Relaxed structures from a DFT study of the asymmetric 51.7° grain boundary (6 -8 5)/(2 0 -1) (Σ25) in bcc Mo

They can include metastable forms and reference structures, such as a clean host or a free molecule. Learned potentials proposed many of the starting structures, and made any amorphous part.

A form of the boundary (Mo211), relaxed in r2SCAN:
211
Lattice="9.4523 0 0.0032 -1.0503 11.7422 -0.0038 4.6535 0.0716 30.1418" pbc="T T T"
Mo 4.726 0 0
Mo -0.018 8.02 0.074
Mo 5.794 4.328 0.334
Mo 2.111 0.619 0.43
Mo 6.798 8.635 0.499
Mo 3.154 4.927 0.735
Mo 8.93 1.238 0.88
Mo 4.173 9.246 0.914
Mo 0.519 5.525 1.16
Mo 6.314 1.851 1.347
Mo 1.564 9.863 1.325
Mo 7.349 6.123 1.573
Mo 3.707 2.468 1.77
Mo 8.384 10.48 1.764
Mo 4.717 6.731 1.949
Mo 1.065 3.08 2.197
Mo 5.772 11.104 2.232
Mo 2.075 7.342 2.331
Mo 7.888 3.641 2.644
Mo 8.902 7.969 2.703
Mo 3.18 11.723 2.652
Mo 1.593 0.59 3.052
Mo 5.265 4.261 3.063
Mo 6.262 8.57 3.112
Mo 8.426 1.189 3.549
Mo 2.617 4.885 3.471
Mo 3.65 9.183 3.523
Mo 1.039 9.828 3.887
Mo 9.417 5.443 3.965
Mo 5.826 1.839 4.186
Mo 6.811 6.024 4.271
Mo 7.882 10.424 4.382
Mo 3.167 2.512 4.484
Mo 4.118 6.711 4.615
Mo 0.526 3.081 4.949
Mo 1.538 7.329 4.919
Mo 5.289 10.955 4.887
Mo 8.311 7.958 5.215
Mo 2.734 11.654 5.207
Mo 7.332 3.565 5.543
Mo 1.262 0.5 5.666
Mo 5.69 8.417 5.675
Mo 4.805 4.633 5.936
Mo 3.034 9.078 6.076
Mo 8.322 0.984 6.241
Mo 2.074 4.945 6.486
Mo 0.557 9.814 6.473
Mo 4.11 2.446 6.931
Mo 6.05 0.5 7.124
Mo 7.391 10.031 7.053
Mo 9.687 7.27 7.194
Mo 8.911 4.76 7.432
Mo 1.511 2.469 7.578
Mo 6.845 7.115 7.647
Mo 3.519 0.022 7.798
Mo 4.789 9.636 7.857
Mo 4.195 6.94 8.141
Mo 6.265 4.557 8.225
Mo 8.288 2.356 8.371
Mo 9.355 11.696 8.458
Mo 2.089 9.252 8.603
Mo 3.656 4.377 8.922
Mo 5.693 2.05 9.139
Mo 1.636 6.642 9.106
Mo 8.896 9.049 9.171
Mo 6.791 11.504 9.155
Mo 10.492 4.139 9.666
Mo 3.082 1.804 9.798
Mo 8.368 6.455 9.753
Mo 6.302 8.819 9.79
Mo 4.17 11.193 9.899
Mo 7.847 3.936 10.436
Mo 5.725 6.242 10.406
Mo 9.95 1.591 10.496
Mo 3.674 8.567 10.532
Mo 1.527 10.943 10.581
Mo 5.215 3.695 11.144
Mo 3.145 6.001 11.149
Mo 7.322 1.345 11.217
Mo 8.358 10.714 11.23
Mo 1.007 8.341 11.258
Mo 4.692 1.104 11.915
Mo 2.604 3.451 11.855
Mo 9.953 5.774 11.868
Mo 7.832 8.106 11.912
Mo 5.747 10.478 11.936
Mo 2.068 0.869 12.611
Mo 9.432 3.222 12.565
Mo 7.322 5.547 12.573
Mo 5.228 7.884 12.6
Mo 3.115 10.235 12.648
Mo 8.902 0.628 13.31
Mo 6.805 2.984 13.29
Mo 4.702 5.32 13.276
Mo 2.592 7.649 13.321
Mo 9.934 10.001 13.342
Mo 6.274 0.388 14.022
Mo 4.18 2.749 13.989
Mo 2.076 5.087 13.991
Mo 9.41 7.415 14.031
Mo 7.314 9.767 14.031
Mo 3.644 0.15 14.722
Mo 11.007 2.513 14.695
Mo 8.899 4.851 14.707
Mo 6.79 7.184 14.728
Mo 4.687 9.529 14.74
Mo 8.379 2.277 15.4
Mo 6.275 4.621 15.412
Mo 4.167 6.954 15.433
Mo 2.059 9.292 15.445
Mo 9.422 11.656 15.419
Mo 5.751 2.039 16.109
Mo 3.656 4.39 16.11
Mo 10.989 6.718 16.149
Mo 6.792 11.417 16.118
Mo 8.886 9.056 16.151
Mo 3.132 1.804 16.799
Mo 10.474 4.156 16.82
Mo 4.164 11.177 16.83
Mo 8.363 6.485 16.864
Mo 6.26 8.821 16.851
Mo 9.951 1.57 17.492
Mo 7.838 3.922 17.541
Mo 10.998 10.936 17.529
Mo 5.744 6.258 17.568
Mo 3.633 8.584 17.575
Mo 7.319 1.327 18.205
Mo 5.234 3.699 18.228
Mo 8.374 10.702 18.225
Mo 3.112 6.031 18.272
Mo 10.462 8.354 18.286
Mo 4.707 1.091 18.91
Mo 12.059 3.464 18.882
Mo 5.744 10.46 18.923
Mo 9.921 5.804 18.991
Mo 7.85 8.11 18.996
Mo 11.539 0.862 19.559
Mo 9.392 3.238 19.608
Mo 3.115 10.214 19.644
Mo 7.34 5.563 19.734
Mo 5.218 7.869 19.704
Mo 8.896 0.612 20.241
Mo 6.764 2.987 20.35
Mo 9.984 10.001 20.342
Mo 4.698 5.35 20.387
Mo 2.574 7.666 20.474
Mo 6.274 0.301 20.985
Mo 4.17 2.756 20.969
Mo 11.429 5.163 21.035
Mo 7.373 9.755 21.001
Mo 9.41 7.428 21.218
Mo 10.976 2.553 21.537
Mo 3.711 0.109 21.682
Mo 4.778 9.449 21.769
Mo 6.801 7.249 21.915
Mo 8.871 4.865 21.999
Mo 8.277 2.169 22.283
Mo 9.546 11.783 22.343
Mo 6.22 4.69 22.494
Mo 11.555 9.336 22.563
Mo 4.155 7.045 22.708
Mo 3.378 4.535 22.946
Mo 7.016 11.305 23.017
Mo 5.674 1.774 23.087
Mo 8.956 9.359 23.21
Mo 12.509 1.991 23.667
Mo 10.992 6.86 23.654
Mo 4.743 10.821 23.899
Mo 10.032 2.727 24.064
Mo 8.261 7.172 24.205
Mo 7.375 3.388 24.465
Mo 11.803 11.305 24.474
Mo 5.734 8.24 24.597
Mo 10.331 0.151 24.934
Mo 4.754 3.847 24.925
Mo 11.528 4.476 25.221
Mo 12.539 8.724 25.191
Mo 7.777 0.85 25.253
Mo 8.948 5.094 25.525
Mo 9.899 9.293 25.656
Mo 5.183 1.381 25.758
Mo 6.254 5.782 25.87
Mo 7.24 9.966 25.954
Mo 3.649 6.362 26.175
Mo 12.027 1.977 26.253
Mo 9.415 2.623 26.617
Mo 4.64 10.616 26.591
Mo 10.448 6.92 26.669
Mo 6.804 3.235 27.028
Mo 7.8 7.544 27.077
Mo 11.472 11.215 27.088
Mo 4.163 3.836 27.437
Mo 9.886 0.082 27.488
Mo 5.177 8.164 27.497
Mo 10.991 4.463 27.809
Mo 7.294 0.701 27.909
Mo 12.001 8.725 27.943
Mo 8.349 5.074 28.192
Mo 4.682 1.326 28.376
Mo 9.358 9.337 28.37
Mo 5.716 5.682 28.568
Mo 11.502 1.942 28.816
Mo 6.751 9.954 28.793
Mo 12.547 6.28 28.981
Mo 8.893 2.559 29.226
Mo 4.135 10.567 29.26
Mo 9.911 6.879 29.405
Mo 6.268 3.17 29.641
Mo 10.954 11.186 29.711
Mo 7.271 7.477 29.806
Mo 13.084 3.785 30.067
